Relaxed structures: R-3m Bi2Se3(0001) on R-3m KDyS2(10-11)

8 cells of Bi2Se3(0001) on 4 of KDyS2(10-11), with [1-210] along [1-210]; the film is strained by +2.5% and −3.1% in the plane and +0.5% along its normal. The learned potential PET-MAD placed the film on the substrate, for up to three pairs of terminations. DFT then relaxed up to 6 Å on each side of the interface, with the rest of the substrate held and the rest of the film rigid, and the same atoms of each slab alone.

The interface (48 Bi, 24 Dy, 24 K, 48 S and 72 Se atoms), relaxed in r2SCAN+rVV10:
216
Lattice="-8.0367 0 0 4.0184 -14.7319 0 0 0 64" pbc="T T F"
K -2.033 -10.403 7.165
K -4.043 -3.037 7.165
S -0.033 -8.285 8.045
S -3.985 -8.22 8.001
S -5.994 -0.854 8.001
S -2.042 -0.919 8.045
Dy -4.034 -14.31 9.076
Dy 0.014 -14.236 9.122
Dy -6.043 -6.944 9.076
Dy -1.995 -6.87 9.122
S -2.029 -12.444 9.8
S -4.038 -5.079 9.8
S 2.029 -12.506 9.861
S 0.019 -5.14 9.861
K -4.059 -10.167 10.557
K 0.042 -10.183 10.578
K -6.068 -2.801 10.557
K -1.967 -2.817 10.578
S -2.02 -7.854 11.572
S 2.02 -7.854 11.562
S -4.029 -0.488 11.572
S 0.011 -0.488 11.562
Dy -2.011 -13.489 12.394
Dy 2.013 -13.508 12.401
Dy -4.021 -6.123 12.394
Dy 0.004 -6.141 12.401
S -4.018 -11.869 13.318
S 0 -11.869 13.318
S -6.028 -4.503 13.318
S -2.009 -4.503 13.318
K -2.009 -9.558 14.124
K 2.009 -9.558 14.124
K -4.018 -2.192 14.124
K 0 -2.192 14.124
S -2.009 -14.614 14.93
S 2.009 -14.614 14.93
S -4.018 -7.248 14.93
S 0 -7.248 14.93
Dy -4.018 -12.967 15.842
Dy 0 -12.967 15.842
Dy -6.028 -5.601 15.842
Dy -2.009 -5.601 15.842
S -2.009 -11.321 16.755
S 2.009 -11.321 16.755
S -4.018 -3.955 16.755
S 0 -3.955 16.755
K -4.018 -9.01 17.561
K 0 -9.01 17.561
K -6.028 -1.644 17.561
K -2.009 -1.644 17.561
S -4.018 -14.066 18.367
S 0 -14.066 18.367
S -6.028 -6.699 18.367
S -2.009 -6.699 18.367
Dy -2.009 -12.419 19.279
Dy 2.009 -12.419 19.279
Dy -4.018 -5.053 19.279
Dy 0 -5.053 19.279
S -4.018 -10.773 20.191
S 0 -10.773 20.191
S -6.028 -3.407 20.191
S -2.009 -3.407 20.191
K -2.009 -8.462 20.997
K 2.009 -8.462 20.997
K -4.018 -1.096 20.997
K 0 -1.096 20.997
S -2.009 -13.517 21.803
S 2.009 -13.517 21.803
S -4.018 -6.152 21.803
S 0 -6.152 21.803
Dy -4.019 -11.884 22.724
Dy 0.001 -11.897 22.722
Dy -6.029 -4.521 22.704
Dy -2.008 -4.526 22.698
S -1.999 -10.18 23.568
S 2.001 -10.182 23.57
S -4.012 -2.813 23.551
S -0.006 -2.815 23.556
K -4.068 -7.862 24.534
K 0.049 -7.87 24.541
K -6.077 -0.469 24.548
K -1.956 -0.487 24.569
S -6.043 -5.551 25.235
S -1.996 -5.586 25.246
S -4.033 -12.873 25.268
S 0.017 -12.929 25.315
Dy -2.019 -11.143 26.026
Dy -4.039 -3.828 25.976
Dy 0.021 -3.775 26.006
Dy 2.024 -11.09 26.052
S -6.003 -2.406 27.018
S -0.022 -9.761 27.1
S -3.988 -9.732 27.098
S -2.034 -2.482 27.058
K -1.998 -7.401 27.767
K -3.977 -0.231 27.863
Se -3.878 -12.732 30.301
Se 0.144 -12.713 30.332
Se 2.144 -9.057 30.25
Se -3.865 -5.366 30.268
Se 0.11 -5.368 30.276
Se -5.902 -1.638 30.323
Se -1.865 -1.635 30.302
Se -1.869 -9.077 30.407
Bi -5.886 -6.654 31.792
Bi -1.878 -13.984 31.9
Bi 2.16 -14.009 31.883
Bi -3.918 -10.319 31.868
Bi 0.18 -10.274 31.902
Bi -1.884 -6.621 31.918
Bi -3.884 -2.902 31.862
Bi 0.135 -2.944 31.886
Se -1.874 -11.574 33.836
Se -3.897 -7.897 33.806
Se 0.147 -7.903 33.8
Se -5.893 -4.221 33.793
Se -1.869 -4.217 33.807
Se -3.879 -0.56 33.812
Se 0.139 -0.56 33.81
Se 2.145 -11.585 33.853
Bi -3.881 -12.901 35.757
Bi 0.138 -12.901 35.757
Bi -1.872 -9.218 35.757
Bi 2.147 -9.218 35.757
Bi -3.881 -5.535 35.757
Bi 0.138 -5.535 35.757
Bi -5.89 -1.852 35.757
Bi -1.872 -1.852 35.757
Se -1.873 -14.155 37.323
Se 2.145 -14.155 37.323
Se -3.882 -10.472 37.323
Se 0.136 -10.472 37.323
Se -5.891 -6.789 37.323
Se -1.873 -6.789 37.323
Se -3.882 -3.106 37.323
Se 0.136 -3.106 37.323
Se -1.868 -11.61 40.09
Se 2.15 -11.61 40.09
Se -3.877 -7.927 40.09
Se 0.141 -7.927 40.09
Se -5.887 -4.244 40.09
Se -1.868 -4.244 40.09
Se -3.877 -0.561 40.09
Se 0.141 -0.561 40.09
Bi -3.876 -12.864 41.653
Bi 0.143 -12.864 41.653
Bi -1.866 -9.181 41.653
Bi 2.152 -9.181 41.653
Bi -3.876 -5.499 41.653
Bi 0.143 -5.499 41.653
Bi -5.885 -1.816 41.653
Bi -1.866 -1.816 41.653
Se -1.87 -14.111 43.596
Se 2.148 -14.111 43.596
Se -3.879 -10.428 43.596
Se 0.139 -10.428 43.596
Se -5.888 -6.745 43.596
Se -1.87 -6.745 43.596
Se -3.879 -3.062 43.596
Se 0.139 -3.062 43.596
Bi -1.872 -11.674 45.542
Bi 2.147 -11.674 45.542
Bi -3.881 -7.991 45.542
Bi 0.138 -7.991 45.542
Bi -5.89 -4.308 45.542
Bi -1.872 -4.308 45.542
Bi -3.881 -0.625 45.542
Bi 0.138 -0.625 45.542
Se -3.882 -12.928 47.108
Se 0.136 -12.928 47.108
Se -1.873 -9.245 47.108
Se 2.145 -9.245 47.108
Se -3.882 -5.562 47.108
Se 0.136 -5.562 47.108
Se -5.891 -1.879 47.108
Se -1.873 -1.879 47.108
Se -1.868 -14.065 49.874
Se 2.15 -14.065 49.874
Se -3.877 -10.382 49.874
Se 0.141 -10.382 49.874
Se -5.887 -6.699 49.874
Se -1.868 -6.699 49.874
Se -3.877 -3.016 49.874
Se 0.141 -3.016 49.874
Bi -1.866 -11.637 51.438
Bi 2.152 -11.637 51.438
Bi -3.875 -7.954 51.438
Bi 0.143 -7.954 51.438
Bi -5.885 -4.271 51.438
Bi -1.866 -4.271 51.438
Bi -3.876 -0.588 51.438
Bi 0.143 -0.588 51.438
Se -3.875 -12.927 53.357
Se 0.143 -12.927 53.357
Se -1.866 -9.244 53.357
Se 2.152 -9.244 53.357
Se -3.875 -5.561 53.357
Se 0.143 -5.561 53.357
Se -5.885 -1.878 53.357
Se -1.866 -1.878 53.357
Bi -1.868 -14.214 55.299
Bi 2.15 -14.214 55.299
Bi -3.877 -10.531 55.299
Bi 0.141 -10.531 55.299
Bi -5.886 -6.848 55.299
Bi -1.868 -6.848 55.299
Bi -3.877 -3.165 55.299
Bi 0.141 -3.165 55.299
Se -1.868 -11.791 56.845
Se 2.15 -11.791 56.845
Se -3.877 -8.108 56.845
Se 0.141 -8.108 56.845
Se -5.886 -4.425 56.845
Se -1.868 -4.425 56.845
Se -3.877 -0.742 56.845
Se 0.141 -0.742 56.845

The strained slab of R-3m Bi2Se3(0001) alone (48 Bi and 72 Se atoms), relaxed in r2SCAN+rVV10:
120
Lattice="-8.0367 0 0 4.0184 -14.7319 0 0 0 40.32" pbc="T T F"
Se -3.879 -12.704 6.887
Se 0.139 -12.705 6.887
Se -1.87 -9.021 6.887
Se 2.148 -9.021 6.888
Se -3.879 -5.338 6.887
Se 0.139 -5.338 6.887
Se -5.888 -1.656 6.888
Se -1.87 -1.656 6.887
Bi -1.87 -13.972 8.443
Bi 2.149 -13.972 8.443
Bi -3.879 -10.288 8.443
Bi 0.139 -10.288 8.443
Bi -5.888 -6.605 8.443
Bi -1.87 -6.605 8.443
Bi -3.879 -2.923 8.443
Bi 0.139 -2.922 8.444
Se -1.87 -11.577 10.383
Se 2.148 -11.577 10.383
Se -3.88 -7.894 10.384
Se 0.139 -7.894 10.383
Se -5.889 -4.211 10.383
Se -1.87 -4.212 10.383
Se -3.88 -0.528 10.383
Se 0.139 -0.528 10.384
Bi -3.879 -12.882 12.322
Bi 0.14 -12.882 12.322
Bi -1.869 -9.199 12.322
Bi 2.149 -9.199 12.322
Bi -3.878 -5.516 12.322
Bi 0.14 -5.516 12.322
Bi -5.888 -1.833 12.322
Bi -1.869 -1.833 12.322
Se -1.871 -14.136 13.888
Se 2.147 -14.136 13.888
Se -3.88 -10.453 13.888
Se 0.138 -10.453 13.888
Se -5.889 -6.77 13.888
Se -1.871 -6.77 13.888
Se -3.88 -3.087 13.888
Se 0.138 -3.087 13.888
Se -1.866 -11.59 16.654
Se 2.152 -11.59 16.654
Se -3.875 -7.907 16.654
Se 0.143 -7.907 16.654
Se -5.884 -4.224 16.654
Se -1.866 -4.224 16.654
Se -3.875 -0.541 16.654
Se 0.143 -0.541 16.654
Bi -3.873 -12.845 18.217
Bi 0.145 -12.845 18.217
Bi -1.864 -9.162 18.217
Bi 2.154 -9.162 18.217
Bi -3.873 -5.479 18.217
Bi 0.145 -5.479 18.217
Bi -5.882 -1.796 18.217
Bi -1.864 -1.796 18.217
Se -1.868 -14.091 20.16
Se 2.151 -14.091 20.16
Se -3.877 -10.409 20.16
Se 0.141 -10.409 20.16
Se -5.886 -6.726 20.16
Se -1.868 -6.726 20.16
Se -3.877 -3.043 20.16
Se 0.141 -3.043 20.16
Bi -1.869 -11.654 22.106
Bi 2.149 -11.654 22.106
Bi -3.878 -7.971 22.106
Bi 0.14 -7.971 22.106
Bi -5.888 -4.288 22.106
Bi -1.869 -4.288 22.106
Bi -3.879 -0.606 22.106
Bi 0.14 -0.606 22.106
Se -3.88 -12.908 23.672
Se 0.138 -12.908 23.672
Se -1.871 -9.225 23.672
Se 2.147 -9.225 23.672
Se -3.88 -5.542 23.672
Se 0.138 -5.542 23.672
Se -5.889 -1.859 23.672
Se -1.871 -1.859 23.672
Se -1.866 -14.046 26.439
Se 2.152 -14.046 26.439
Se -3.875 -10.363 26.439
Se 0.143 -10.363 26.439
Se -5.884 -6.68 26.439
Se -1.866 -6.68 26.439
Se -3.875 -2.997 26.439
Se 0.143 -2.997 26.439
Bi -1.864 -11.618 28.002
Bi 2.154 -11.618 28.002
Bi -3.873 -7.935 28.002
Bi 0.145 -7.935 28.002
Bi -5.882 -4.252 28.002
Bi -1.864 -4.252 28.002
Bi -3.873 -0.569 28.002
Bi 0.145 -0.569 28.002
Se -3.873 -12.908 29.921
Se 0.145 -12.908 29.921
Se -1.864 -9.225 29.921
Se 2.155 -9.225 29.921
Se -3.873 -5.542 29.921
Se 0.145 -5.542 29.921
Se -5.882 -1.859 29.921
Se -1.864 -1.859 29.921
Bi -1.866 -14.195 31.864
Bi 2.153 -14.195 31.864
Bi -3.875 -10.512 31.864
Bi 0.143 -10.512 31.864
Bi -5.884 -6.829 31.864
Bi -1.866 -6.829 31.864
Bi -3.875 -3.146 31.864
Bi 0.143 -3.146 31.864
Se -1.866 -11.772 33.41
Se 2.153 -11.772 33.41
Se -3.875 -8.089 33.41
Se 0.143 -8.089 33.41
Se -5.884 -4.406 33.41
Se -1.866 -4.406 33.41
Se -3.875 -0.723 33.41
Se 0.143 -0.723 33.41
